Relaxed point defects in CuKCO3 (Ibca)

Each is one defect in a periodic cell, named by the atoms that it adds and removes. Nearby atoms may have rearranged, and its site needn't be the most stable one. Unless it was free, the lattice is the bulk crystal's, which may come from another functional.

One K vacancy (C16Cu16K15O48, charge -1), loosely relaxed in r2SCAN:
95
Lattice="-2.8146 -2.8882 9.8659 -11.2583 0 0 -5.6292 -11.5528 0" pbc="T T T"
Cu -12.671 -10.762 0.012
Cu -9.851 -9.432 0.002
Cu -7.004 -7.897 0.005
Cu -9.888 -6.53 -0.001
Cu -12.679 -4.994 -0.001
Cu -7.029 -5.012 0
Cu -4.235 -3.67 0.004
Cu -1.401 -2.125 0.002
O -6.486 -10.867 1.702
O -16.031 -9.352 1.721
O -13.208 -7.966 1.728
O -9.296 -6.472 1.748
O -3.674 -6.479 1.74
O -12.122 -10.849 1.77
O -10.383 -9.371 1.77
O -7.574 -7.964 1.758
O -12.114 -5.075 1.756
O -6.492 -5.09 1.765
O -10.398 -3.575 1.759
O -4.772 -3.596 1.766
O -7.585 -2.199 1.757
O -1.945 -2.192 1.764
O -9.302 -0.702 1.761
O -3.672 -0.702 1.758
C -5.631 -10.114 2.337
C -11.253 -10.109 2.391
C -14.065 -7.221 2.356
C -8.435 -7.216 2.375
C -11.256 -4.326 2.379
C -5.632 -4.346 2.388
C -8.445 -1.452 2.381
C -2.814 -1.451 2.382
K -11.25 -7.231 3.519
K -8.444 -4.339 3.54
K -2.812 -4.345 3.535
K -5.632 -1.439 3.529
K -14.122 -10.113 3.582
K -8.374 -10.105 3.582
O -5.624 -10.109 3.606
K -5.613 -7.288 3.606
O -14.052 -7.219 3.636
K -11.262 -1.376 3.587
O -11.251 -10.107 3.669
O -8.436 -7.213 3.654
O -11.251 -4.331 3.658
O -5.634 -4.348 3.666
O -8.443 -1.46 3.659
O -2.828 -1.457 3.66
O -16.93 -13.148 6.213
O -11.285 -12.979 6.188
O -13.994 -10.139 6.2
O -8.526 -10.065 6.211
O -11.25 -7.214 6.204
O -5.569 -7.077 6.214
O -14.071 -4.33 6.204
O -8.444 -4.331 6.208
K -14.132 -12.951 6.324
K -8.427 -12.951 6.318
K -11.254 -10.104 6.348
K -14.096 -7.26 6.312
K -8.379 -7.266 6.328
K -11.256 -4.359 6.331
K -5.628 -4.312 6.329
C -16.898 -13.048 7.481
C -11.279 -12.99 7.466
C -14.08 -10.115 7.469
C -8.436 -10.095 7.48
C -11.254 -7.215 7.482
C -5.605 -7.165 7.484
C -14.071 -4.331 7.482
C -8.442 -4.331 7.485
O -16.003 -13.755 8.121
O -10.418 -13.752 8.069
O -17.753 -12.292 8.085
O -12.127 -12.243 8.103
O -14.923 -10.878 8.079
O -9.257 -10.895 8.12
O -13.261 -9.318 8.116
O -7.59 -9.337 8.093
O -10.399 -7.965 8.108
O -16.008 -7.909 8.105
O -12.117 -6.466 8.099
O -6.507 -6.466 8.123
O -9.296 -5.088 8.105
O -3.676 -5.071 8.108
O -13.207 -3.588 8.103
O -7.589 -3.575 8.107
Cu -9.875 -13.669 9.828
Cu -18.275 -12.331 9.84
Cu -15.533 -10.774 9.813
Cu -7.004 -9.437 9.831
Cu -12.673 -6.541 9.86
Cu -9.851 -5.011 9.862
Cu -12.658 -3.662 9.863
Cu -7.027 -3.66 9.862

One Cu vacancy (C16Cu15K16O48, charge -1), loosely relaxed in r2SCAN:
95
Lattice="-2.8146 -2.8882 9.8659 -11.2583 0 0 -5.6292 -11.5528 0" pbc="T T T"
Cu -9.843 -9.436 0.003
Cu -4.203 -3.674 0.003
Cu -7.012 -2.122 0.001
Cu -1.451 -2.122 0.013
Cu -9.866 -0.819 0.01
Cu -4.189 -0.781 0.01
Cu -7.199 -10.84 0.076
Cu -7.057 -7.89 0.053
O -12.089 -10.881 1.73
O -5.046 -9.294 1.661
O -13.245 -7.95 1.676
O -3.667 -6.409 1.748
O -9.282 -0.73 1.748
O -6.628 -10.921 1.815
O -10.394 -9.358 1.768
O -7.675 -7.964 1.789
O -9.368 -6.442 1.772
O -12.13 -5.074 1.755
O -6.503 -5.089 1.763
O -10.41 -3.585 1.759
O -4.783 -3.59 1.759
O -7.56 -2.224 1.762
O -1.985 -2.222 1.787
O -3.7 -0.724 1.795
C -5.746 -10.081 2.348
C -14.082 -7.206 2.328
C -11.262 -10.115 2.369
C -8.519 -7.201 2.4
C -11.268 -4.333 2.382
C -5.641 -4.339 2.381
C -8.424 -1.471 2.374
C -2.835 -1.468 2.417
K -14.185 -10.089 3.363
K -5.649 -7.26 3.502
K -11.31 -7.241 3.523
K -8.453 -4.333 3.53
K -2.824 -4.336 3.547
K -11.264 -1.413 3.534
O -11.304 -10.107 3.648
K -8.488 -10.118 3.605
O -5.673 -10.139 3.649
O -14.08 -7.244 3.61
K -5.636 -1.442 3.559
O -8.52 -7.191 3.68
O -11.266 -4.342 3.661
O -5.639 -4.339 3.66
O -8.424 -1.461 3.652
O -2.832 -1.475 3.696
O -16.849 -13.025 6.215
O -11.209 -12.99 6.221
O -14.009 -10.062 6.151
O -8.442 -10.121 6.248
O -11.255 -7.207 6.195
O -5.622 -7.207 6.19
O -14.079 -4.356 6.22
O -8.405 -4.342 6.203
K -14.04 -12.966 6.296
K -16.866 -10.146 6.346
K -11.226 -10.121 6.324
K -14.063 -7.225 6.288
K -8.439 -7.224 6.341
K -5.607 -4.321 6.329
K -11.238 -4.293 6.353
K -8.327 -12.972 6.507
C -14.012 -10.074 7.431
C -16.769 -12.96 7.515
C -11.249 -12.999 7.499
C -8.437 -10.091 7.53
C -11.259 -7.212 7.474
C -5.616 -7.218 7.469
C -14.085 -4.362 7.5
C -8.404 -4.345 7.482
O -15.888 -13.796 8.056
O -10.423 -13.766 8.14
O -12.116 -12.242 8.1
O -14.852 -10.836 8.051
O -13.164 -9.319 8.068
O -7.594 -9.296 8.114
O -16.015 -7.972 8.084
O -10.401 -7.961 8.097
O -12.119 -6.465 8.097
O -6.47 -6.471 8.1
O -9.259 -5.099 8.105
O -3.693 -5.109 8.117
O -13.231 -3.618 8.129
O -7.538 -3.608 8.105
O -17.469 -12.168 8.196
O -9.274 -10.842 8.173
Cu -15.325 -13.719 9.795
Cu -15.491 -10.772 9.782
Cu -12.696 -9.41 9.859
Cu -7.028 -9.337 9.86
Cu -15.493 -7.9 9.856
Cu -9.86 -7.899 9.863
Cu -12.671 -6.53 9.861

One C vacancy (C15Cu16K16O48, charge -4), loosely relaxed in r2SCAN:
95
Lattice="-2.8146 -2.8882 9.8659 -11.2583 0 0 -5.6292 -11.5528 0" pbc="T T T"
Cu -12.636 -7.888 0.042
Cu -10.026 -6.405 0.081
Cu -6.917 -5.017 0.052
Cu -12.645 -4.946 0.095
Cu -9.915 -3.678 0.061
Cu -4.271 -3.677 0.084
Cu -1.423 -1.988 0.122
Cu -6.071 -8.629 0.21
Cu -4.263 -6.691 0.151
Cu -10.832 -0.097 0.213
O -6.677 -11.347 1.339
O -4.558 -8.756 1.329
O -9.028 -0.764 1.307
O -7.809 -7.906 1.504
O -7.456 -2.337 1.695
O -12.138 -10.815 1.757
O -10.381 -9.376 1.772
O -9.419 -6.351 1.818
O -3.448 -6.261 1.827
O -6.418 -5.177 1.826
O -10.435 -3.506 1.827
O -2.139 -2.359 1.839
O -3.815 -0.821 1.814
O -13.051 -7.823 1.852
O -12.109 -5.035 1.862
O -4.76 -3.628 1.866
C -8.376 -1.478 2.122
C -8.498 -7.19 2.281
C -11.268 -10.091 2.396
C -2.948 -1.555 2.445
C -13.928 -7.076 2.453
C -5.607 -4.4 2.471
C -11.245 -4.288 2.473
K -14.535 -10.099 3.226
K -8.017 -10.126 3.273
O -8.525 -1.429 3.403
K -11.278 -1.048 3.405
K -5.621 -7.656 3.453
K -8.427 -4.319 3.495
K -5.73 -1.388 3.488
K -11.173 -7.265 3.616
O -8.382 -7.214 3.571
O -11.283 -10.086 3.671
O -13.969 -7.124 3.738
O -5.645 -4.374 3.748
O -11.194 -4.333 3.747
K -2.79 -4.31 3.655
O -2.939 -1.506 3.728
O -5.639 -10.142 4.21
K -14.18 -12.859 6.061
O -11.468 -12.809 6.05
O -11.193 -1.825 6.072
O -14.017 -10.09 6.239
O -8.385 -4.336 6.154
K -11.287 -10.067 6.339
O -8.617 -10.071 6.345
K -8.372 -7.325 6.277
O -11.244 -7.237 6.284
O -5.586 -7.105 6.293
O -14.007 -4.343 6.298
K -5.574 -4.343 6.343
K -8.426 -12.93 6.382
K -14.094 -7.232 6.357
K -11.253 -4.445 6.409
K -16.952 -10.029 6.584
C -16.737 -13.194 7.33
C -11.471 -12.912 7.328
C -8.375 -4.359 7.433
C -14.05 -10.085 7.511
C -8.586 -10.127 7.629
C -11.242 -7.236 7.568
C -5.62 -7.148 7.569
C -14.039 -4.305 7.59
O -10.626 -13.714 7.871
O -17.531 -12.349 7.89
O -15.842 -13.847 8.016
O -12.316 -12.216 8.019
O -9.2 -5.158 8.041
O -14.887 -10.854 8.135
O -13.236 -9.288 8.148
O -7.538 -3.609 8.07
O -10.379 -7.974 8.183
O -16.01 -7.882 8.194
O -12.105 -6.489 8.184
O -6.535 -6.465 8.184
O -3.668 -5.049 8.19
O -13.207 -3.557 8.223
O -9.377 -10.939 8.252
O -7.749 -9.343 8.257
Cu -10.314 -13.848 9.687
Cu -17.816 -12.124 9.692
Cu -15.439 -13.609 9.831
Cu -12.702 -12.397 9.848
Cu -9.594 -5.172 9.846
Cu -7.012 -3.68 9.863

One C vacancy (C15Cu16K16O48, charge -3, atomic moments summing to 0.8 μB), relaxed in r2SCAN:
95
Lattice="-2.8146 -2.8882 9.8659 -11.2583 0 0 -5.6292 -11.5528 0" pbc="T T T"
Cu -12.642 -7.891 0.025
Cu -10.031 -6.421 0.049
Cu -6.919 -5.007 0.036
Cu -9.91 -3.685 0.05
Cu -4.203 -0.794 0.001
Cu -4.237 -6.656 0.126
Cu -12.667 -4.956 0.082
Cu -4.265 -3.667 0.063
Cu -1.46 -2.053 0.107
Cu -6.049 -8.607 0.235
Cu -10.865 -0.119 0.291
O -9.025 -0.76 1.311
O -4.596 -8.862 1.419
O -6.652 -11.258 1.461
O -7.804 -7.919 1.493
O -7.445 -2.323 1.711
O -12.127 -10.828 1.753
O -10.393 -9.363 1.771
O -13.062 -7.832 1.836
O -9.419 -6.363 1.79
O -3.48 -6.289 1.822
O -6.411 -5.164 1.806
O -10.443 -3.512 1.809
O -2.123 -2.341 1.84
O -3.806 -0.808 1.818
O -12.124 -5.036 1.851
O -4.749 -3.617 1.851
C -8.369 -1.469 2.129
C -8.502 -7.198 2.261
C -11.268 -10.093 2.392
C -13.944 -7.097 2.443
C -2.932 -1.534 2.448
C -5.596 -4.39 2.452
C -11.26 -4.286 2.457
K -14.369 -10.093 3.213
K -8.183 -10.116 3.273
K -5.629 -7.485 3.382
O -8.525 -1.41 3.412
K -11.268 -1.2 3.369
K -8.431 -4.325 3.479
K -5.713 -1.4 3.516
K -11.182 -7.241 3.606
O -8.388 -7.222 3.553
O -11.283 -10.091 3.669
O -13.986 -7.149 3.727
O -5.63 -4.381 3.73
O -11.215 -4.31 3.735
K -2.792 -4.312 3.661
O -2.91 -1.478 3.73
O -5.642 -10.126 4.075
O -16.817 -13.238 6.08
K -14.125 -12.937 6.09
O -11.409 -12.855 6.098
O -14.068 -10.093 6.2
O -8.392 -4.33 6.158
O -8.557 -10.109 6.324
K -8.407 -7.297 6.28
O -11.239 -7.226 6.273
O -5.611 -7.181 6.263
O -14.005 -4.322 6.333
K -5.577 -4.348 6.35
K -8.45 -12.973 6.434
K -11.27 -10.084 6.352
K -14.078 -7.203 6.371
K -11.262 -4.385 6.423
K -16.946 -10.063 6.502
C -16.742 -13.114 7.352
C -11.445 -12.935 7.378
C -8.379 -4.356 7.438
C -14.084 -10.09 7.478
C -5.634 -7.193 7.544
C -8.526 -10.146 7.613
C -11.234 -7.232 7.557
C -14.055 -4.3 7.625
O -17.539 -12.291 7.94
O -15.864 -13.809 8.014
O -10.624 -13.736 7.96
O -12.301 -12.214 8.031
O -9.206 -5.151 8.047
O -14.93 -10.848 8.103
O -13.253 -9.312 8.109
O -7.539 -3.606 8.074
O -7.667 -9.366 8.217
O -10.373 -7.979 8.167
O -16.026 -7.926 8.175
O -12.094 -6.486 8.178
O -6.529 -6.481 8.155
O -3.689 -5.067 8.193
O -9.325 -10.927 8.258
O -13.247 -3.554 8.288
Cu -10.306 -13.826 9.784
Cu -15.443 -13.611 9.83
Cu -12.714 -12.378 9.85
Cu -17.829 -12.133 9.759
Cu -9.596 -5.168 9.853

One interstitial O atom (C16Cu16K16O49, charge -2), loosely relaxed in r2SCAN:
97
Lattice="-2.8146 -2.8882 9.8659 -11.2583 0 0 -5.6292 -11.5528 0" pbc="T T T"
Cu -12.761 -10.753 0.034
Cu -15.553 -9.424 0
Cu -12.652 -7.896 0.005
Cu -7.027 -7.879 0.01
Cu -9.847 -6.537 0.031
Cu -9.865 -3.655 0.043
Cu -7.069 -2.061 0
Cu -12.559 -5.043 0.075
O -4.57 -3.464 1.542
O -6.498 -10.906 1.732
O -10.44 -9.411 1.734
O -7.619 -8.045 1.73
O -3.669 -6.446 1.749
O -6.342 -4.893 1.708
O -12.212 -10.829 1.788
O -16.069 -9.373 1.765
O -13.236 -7.973 1.756
O -9.323 -6.522 1.789
O -12.077 -5.105 1.842
O -10.413 -3.552 1.801
O -1.899 -2.217 1.768
O -7.585 -2.081 1.767
O -9.355 -0.652 1.751
O -3.609 -0.715 1.766
C -5.462 -4.106 2.251
C -5.647 -10.159 2.371
C -11.318 -10.097 2.383
C -8.582 -7.438 2.377
C -14.082 -7.198 2.374
C -11.247 -4.306 2.446
C -2.77 -1.485 2.386
C -8.449 -1.339 2.382
K -8.45 -10.259 3.534
K -2.813 -4.34 3.529
O -5.433 -3.939 3.502
K -5.634 -1.335 3.537
O -5.629 -10.217 3.645
K -14.128 -10.015 3.562
O -8.785 -7.734 3.575
K -11.297 -7.172 3.577
K -5.767 -7.104 3.578
K -8.339 -4.242 3.553
K -11.225 -1.478 3.557
O -11.308 -10.074 3.662
O -14.065 -7.184 3.651
O -11.273 -4.26 3.719
O -2.785 -1.502 3.666
O -8.423 -1.274 3.657
O -7.229 -5.78 4.929
O -16.946 -13.019 6.22
O -11.244 -12.898 6.199
O -8.403 -10.258 6.202
O -14.042 -10.079 6.225
O -5.352 -7.65 6.196
O -11.297 -7.242 6.249
O -14.075 -4.366 6.197
K -5.766 -4.411 6.224
K -8.485 -13.075 6.318
K -14.083 -12.859 6.335
K -16.882 -10.235 6.294
K -11.218 -10.061 6.338
K -8.381 -7.297 6.298
K -14.02 -7.212 6.315
O -8.768 -3.833 6.326
K -11.292 -4.378 6.361
C -5.418 -7.462 7.44
C -16.958 -13 7.499
C -11.262 -12.952 7.474
C -8.418 -10.192 7.478
C -14.041 -10.091 7.504
C -11.273 -7.232 7.527
C -14.107 -4.362 7.474
C -8.553 -4.118 7.525
O -6.289 -6.653 7.955
O -16.091 -13.708 8.143
O -10.423 -13.729 8.085
O -17.841 -12.26 8.099
O -12.117 -12.208 8.11
O -14.889 -10.864 8.116
O -9.32 -10.874 8.116
O -7.544 -9.452 8.083
O -13.174 -9.36 8.128
O -10.428 -7.993 8.143
O -3.694 -5.127 8.084
O -9.291 -5.026 8.13
O -13.275 -3.583 8.107
O -15.817 -8.114 8.186
O -12.116 -6.462 8.153
O -7.576 -3.512 8.154
Cu -6.797 -6.575 9.7
Cu -4.272 -5.075 9.839
Cu -9.894 -13.681 9.851
Cu -12.694 -12.351 9.853
Cu -7.048 -9.436 9.86
Cu -9.79 -7.837 9.864
Cu -12.714 -3.653 9.862
Cu -6.928 -3.692 9.857

One interstitial O atom (C16Cu16K16O49, charge -1, atomic moments summing to 0.8 μB), relaxed in r2SCAN:
97
Lattice="-2.8146 -2.8882 9.8659 -11.2583 0 0 -5.6292 -11.5528 0" pbc="T T T"
Cu -12.706 -10.782 0.009
Cu -7.057 -7.89 0.001
Cu -9.875 -6.528 0.011
Cu -12.581 -5.011 0.03
Cu -7.043 -4.959 0.024
Cu -9.826 -3.663 0.043
Cu -9.863 -0.766 0.005
Cu -4.185 -0.776 0
O -4.652 -3.493 1.596
O -6.487 -10.91 1.736
O -10.429 -9.379 1.743
O -13.222 -7.985 1.748
O -7.635 -8.034 1.733
O -3.649 -6.451 1.737
O -6.398 -4.957 1.742
O -12.169 -10.845 1.769
O -16.047 -9.39 1.755
O -9.324 -6.499 1.766
O -12.087 -5.086 1.797
O -10.361 -3.598 1.807
O -7.583 -2.162 1.757
O -1.92 -2.215 1.762
O -9.324 -0.693 1.763
O -3.623 -0.7 1.756
C -5.539 -4.147 2.294
C -5.633 -10.165 2.367
C -11.297 -10.097 2.378
C -8.562 -7.372 2.374
C -14.07 -7.216 2.364
C -11.228 -4.341 2.424
C -2.784 -1.47 2.378
C -8.442 -1.422 2.383
K -8.452 -10.204 3.53
K -14.102 -10.079 3.541
K -5.657 -7.245 3.472
K -2.83 -4.34 3.52
O -5.536 -3.98 3.547
K -11.23 -1.492 3.545
K -5.631 -1.342 3.524
O -5.62 -10.196 3.643
O -8.714 -7.573 3.607
O -14.074 -7.215 3.641
K -11.31 -7.206 3.562
K -8.357 -4.377 3.597
O -11.298 -10.082 3.657
O -11.248 -4.335 3.7
O -2.797 -1.482 3.656
O -8.428 -1.399 3.66
O -6.972 -5.829 5.019
O -16.919 -13.008 6.21
O -11.24 -12.896 6.205
O -8.432 -10.192 6.206
O -14.066 -10.078 6.209
O -5.499 -7.545 6.194
O -11.297 -7.226 6.24
O -14.061 -4.336 6.212
K -8.459 -13.031 6.322
K -14.081 -12.902 6.334
K -16.889 -10.194 6.31
K -11.246 -10.064 6.336
K -8.452 -7.282 6.349
K -14.07 -7.202 6.317
K -5.63 -4.242 6.339
O -8.686 -3.975 6.267
K -11.291 -4.352 6.351
C -5.52 -7.383 7.449
C -16.922 -12.998 7.489
C -11.258 -12.93 7.482
C -8.44 -10.156 7.483
C -14.064 -10.085 7.487
C -11.289 -7.218 7.518
C -14.075 -4.338 7.49
C -8.527 -4.185 7.499
O -6.368 -6.57 7.998
O -16.059 -13.726 8.121
O -10.415 -13.703 8.096
O -17.793 -12.252 8.099
O -12.117 -12.189 8.111
O -14.909 -10.856 8.105
O -9.321 -10.87 8.115
O -7.576 -9.406 8.094
O -13.208 -9.338 8.11
O -10.446 -7.979 8.145
O -12.134 -6.451 8.139
O -9.295 -5.052 8.11
O -3.666 -5.101 8.102
O -13.239 -3.568 8.119
O -7.594 -3.529 8.137
O -15.913 -8.062 8.156
Cu -6.89 -6.565 9.745
Cu -9.882 -13.669 9.858
Cu -18.323 -12.319 9.862
Cu -12.688 -12.314 9.857
Cu -15.462 -10.79 9.864
Cu -7.043 -9.427 9.857
Cu -9.869 -5 9.858
Cu -4.217 -5.045 9.86

One interstitial K atom (C16Cu16K17O48, charge +1), loosely relaxed in r2SCAN:
97
Lattice="-2.8146 -2.8882 9.8659 -11.2583 0 0 -5.6292 -11.5528 0" pbc="T T T"
Cu -12.708 -10.799 0.004
Cu -7.059 -10.734 0.014
Cu -15.485 -9.507 0.024
Cu -9.837 -9.429 0
Cu -12.676 -7.992 0.01
Cu -7.053 -7.983 0.014
Cu -7.154 -5.074 0.014
Cu -9.707 -3.585 0.013
Cu -9.807 -0.697 0.016
Cu -4.215 -0.669 0.006
Cu -4.438 -6.88 0.063
Cu -1.223 -1.822 0.059
K -2.816 -4.376 0.618
O -11.869 -5.145 1.605
O -4.999 -3.516 1.618
O -12.126 -10.87 1.746
O -10.41 -9.361 1.745
O -1.937 -2.124 1.747
O -6.516 -10.849 1.776
O -16.02 -9.397 1.784
O -13.209 -8.012 1.773
O -7.488 -8.04 1.811
O -3.729 -6.59 1.758
O -9.165 -6.512 1.762
O -6.582 -5.128 1.777
O -10.284 -3.535 1.776
O -7.713 -2.164 1.771
O -3.684 -0.661 1.773
O -9.389 -0.637 1.816
C -11.148 -4.338 2.32
C -5.72 -4.328 2.33
C -11.269 -10.114 2.365
C -5.642 -10.123 2.406
C -14.071 -7.269 2.392
C -8.341 -7.269 2.416
C -8.539 -1.41 2.423
C -2.832 -1.42 2.387
K -11.198 -7.228 3.494
K -5.689 -1.451 3.51
K -14.079 -10.113 3.559
O -11.27 -10.112 3.641
K -8.462 -10.125 3.557
K -5.603 -7.238 3.619
O -11.286 -4.326 3.591
K -8.432 -4.339 3.583
O -5.583 -4.348 3.602
K -11.296 -1.439 3.585
O -5.646 -10.124 3.682
O -8.375 -7.259 3.692
O -14.025 -7.192 3.664
K -2.806 -4.334 3.681
O -2.867 -1.493 3.659
O -8.513 -1.422 3.698
O -16.907 -13.007 6.222
O -11.28 -13.005 6.21
O -14.055 -10.121 6.235
O -8.5 -10.134 6.222
O -11.242 -7.209 6.19
O -14.01 -4.31 6.232
O -8.469 -4.307 6.237
K -14.094 -12.983 6.345
K -8.463 -12.991 6.345
K -11.291 -10.104 6.292
K -14.088 -7.177 6.341
O -5.603 -7.201 6.261
K -11.225 -4.337 6.284
K -16.936 -10.083 6.377
K -8.389 -7.282 6.352
K -5.585 -4.351 6.364
C -16.901 -13.019 7.497
C -11.276 -12.985 7.486
C -8.533 -10.167 7.497
C -14.103 -10.129 7.499
C -11.247 -7.214 7.464
C -13.983 -4.281 7.509
C -8.411 -4.305 7.5
C -5.605 -7.209 7.553
O -16.036 -13.776 8.108
O -10.424 -13.733 8.121
O -17.748 -12.27 8.134
O -12.133 -12.224 8.102
O -14.932 -10.903 8.113
O -9.415 -10.92 8.086
O -10.437 -8.013 8.093
O -12.064 -6.417 8.09
O -13.101 -3.533 8.097
O -7.585 -3.526 8.109
O -7.685 -9.451 8.17
O -13.295 -9.307 8.157
O -15.995 -7.957 8.172
O -6.473 -6.474 8.185
O -9.204 -5.139 8.161
O -14.837 -4.995 8.169
Cu -14.412 -8.305 9.578
Cu -8.08 -6.105 9.592
Cu -12.385 -9.57 9.826
Cu -10.14 -4.89 9.828

One interstitial Cu atom (C16Cu17K16O48, charge +1), loosely relaxed in r2SCAN:
97
Lattice="-2.8146 -2.8882 9.8659 -11.2583 0 0 -5.6292 -11.5528 0" pbc="T T T"
Cu -12.682 -10.778 0.01
Cu -7.062 -10.775 0.012
Cu -15.48 -9.436 0.003
Cu -9.857 -9.428 0.003
Cu -9.83 -3.661 0.019
Cu -7.031 -2.123 0.016
Cu -4.194 -0.771 0.011
Cu -1.474 -2.229 0.065
Cu -9.826 -0.772 0.071
Cu -2.885 -4.563 0.968
O -7.594 -7.974 1.742
O -9.301 -6.459 1.74
O -3.623 -6.403 1.744
O -12.078 -5.102 1.692
O -4.763 -3.579 1.706
O -12.112 -10.865 1.758
O -6.464 -10.881 1.75
O -10.405 -9.355 1.758
O -16.036 -9.345 1.755
O -13.214 -7.955 1.759
O -6.482 -5.069 1.758
O -10.388 -3.581 1.777
O -2.029 -2.331 1.822
O -7.566 -2.217 1.78
O -9.261 -0.693 1.811
O -3.653 -0.73 1.775
C -11.26 -10.109 2.383
C -5.623 -10.113 2.377
C -14.037 -7.194 2.39
C -8.447 -7.216 2.362
C -11.252 -4.338 2.372
C -5.618 -4.327 2.37
C -8.415 -1.467 2.418
C -2.846 -1.505 2.425
K -14.074 -10.124 3.538
K -8.441 -10.125 3.529
K -11.223 -7.245 3.54
K -5.63 -7.233 3.513
K -11.259 -1.444 3.543
O -8.441 -7.214 3.639
O -11.312 -4.354 3.642
K -8.437 -4.344 3.56
O -5.572 -4.325 3.64
K -5.636 -1.416 3.571
O -11.263 -10.106 3.661
O -5.625 -10.114 3.654
O -14.061 -7.181 3.658
O -8.417 -1.487 3.694
O -2.839 -1.473 3.699
K -2.806 -4.295 3.812
O -16.905 -13.01 6.22
O -11.27 -12.994 6.223
O -14.075 -10.109 6.205
O -8.46 -10.106 6.203
O -11.263 -7.203 6.218
O -5.619 -7.208 6.159
O -8.455 -4.315 6.231
K -14.086 -12.994 6.344
K -16.906 -10.109 6.325
K -11.276 -10.105 6.341
K -14.053 -7.203 6.318
K -8.453 -7.243 6.288
O -14.087 -4.339 6.314
K -5.632 -4.312 6.347
K -8.453 -12.996 6.377
K -11.256 -4.326 6.374
C -5.621 -7.203 7.438
C -16.895 -13 7.497
C -11.278 -12.991 7.5
C -14.103 -10.101 7.477
C -8.457 -10.11 7.479
C -11.26 -7.214 7.494
C -8.425 -4.33 7.503
C -14.093 -4.348 7.592
O -16.012 -7.956 8.047
O -6.493 -6.446 8.036
O -16.045 -13.759 8.122
O -10.44 -13.758 8.131
O -17.737 -12.231 8.12
O -12.124 -12.221 8.117
O -14.944 -10.864 8.103
O -9.305 -10.871 8.104
O -7.605 -9.354 8.105
O -13.286 -9.303 8.113
O -10.411 -7.978 8.113
O -12.109 -6.459 8.127
O -9.243 -5.126 8.137
O -7.58 -3.569 8.128
O -3.689 -5.116 8.194
O -13.248 -3.588 8.211
Cu -15.035 -7.97 9.646
Cu -7.365 -6.347 9.681
Cu -15.476 -10.798 9.864
Cu -9.848 -10.796 9.861
Cu -7.062 -9.463 9.854
Cu -12.685 -9.424 9.852
Cu -9.853 -7.9 9.865

O in place of one K atom (C16Cu16K15O49, charge -1), loosely relaxed in r2SCAN:
96
Lattice="-2.8146 -2.8882 9.8659 -11.2583 0 0 -5.6292 -11.5528 0" pbc="T T T"
Cu -12.642 -10.787 0
Cu -7.077 -10.79 0.014
Cu -9.858 -9.425 0.005
Cu -7.06 -7.883 0.032
Cu -9.897 -6.545 0.017
Cu -7.021 -5.016 0.015
Cu -9.863 -3.659 0
Cu -4.251 -3.662 0.009
Cu -7.022 -2.128 0.004
Cu -1.4 -2.107 0.007
Cu -9.821 -0.768 0.001
Cu -4.195 -0.762 0.003
O -15.999 -9.272 1.601
O -13.234 -7.97 1.745
O -12.126 -10.856 1.77
O -6.454 -10.788 1.776
O -10.417 -9.345 1.765
O -7.59 -7.945 1.797
O -9.32 -6.463 1.769
O -3.677 -6.456 1.757
O -12.129 -5.097 1.754
O -6.501 -5.065 1.784
O -10.406 -3.602 1.762
O -4.781 -3.57 1.772
O -7.592 -2.19 1.756
O -1.948 -2.181 1.762
O -9.3 -0.678 1.768
O -3.656 -0.671 1.764
C -5.563 -10.014 2.237
C -11.273 -10.097 2.387
C -14.083 -7.217 2.373
C -8.457 -7.194 2.405
C -11.259 -4.363 2.378
C -5.641 -4.312 2.398
C -2.829 -1.458 2.388
C -8.441 -1.433 2.384
O -5.386 -9.866 3.549
K -11.276 -7.237 3.54
K -2.814 -4.338 3.547
K -5.635 -1.421 3.535
K -14.039 -10.11 3.615
K -8.482 -10.084 3.615
K -5.643 -7.159 3.612
K -8.455 -4.311 3.561
K -11.251 -1.507 3.578
O -11.279 -10.089 3.666
O -14.077 -7.222 3.653
O -8.461 -7.173 3.682
O -11.246 -4.388 3.656
O -5.641 -4.302 3.678
O -2.883 -1.521 3.657
O -8.429 -1.437 3.661
O -6.159 -10.694 4.456
O -16.899 -13.313 6.181
O -11.254 -12.977 6.213
O -13.996 -10.145 6.228
O -11.263 -7.259 6.222
O -5.568 -7.04 6.23
O -14.055 -4.338 6.216
O -8.422 -4.342 6.222
K -14.125 -12.938 6.334
K -8.369 -12.886 6.308
O -8.616 -10.026 6.263
K -14.106 -7.281 6.345
K -11.245 -4.431 6.345
K -11.285 -10.117 6.4
K -8.375 -7.286 6.356
K -5.609 -4.282 6.357
C -16.851 -13.129 7.433
C -11.258 -12.991 7.49
C -14.096 -10.123 7.495
C -8.479 -10.084 7.521
C -11.265 -7.243 7.5
C -5.609 -7.148 7.497
C -14.054 -4.327 7.493
C -8.423 -4.339 7.498
O -17.672 -12.31 8.005
O -15.962 -13.81 8.113
O -10.406 -13.753 8.107
O -12.118 -12.248 8.117
O -14.936 -10.893 8.097
O -13.289 -9.318 8.148
O -7.621 -9.326 8.121
O -10.41 -7.983 8.133
O -16.019 -7.905 8.11
O -12.123 -6.481 8.109
O -6.51 -6.445 8.133
O -9.266 -5.107 8.121
O -3.665 -5.06 8.121
O -13.184 -3.589 8.113
O -7.579 -3.572 8.119
O -9.254 -10.919 8.179
Cu -18.138 -12.283 9.76
Cu -15.553 -10.803 9.826
Cu -6.991 -9.421 9.841
Cu -15.502 -7.889 9.864
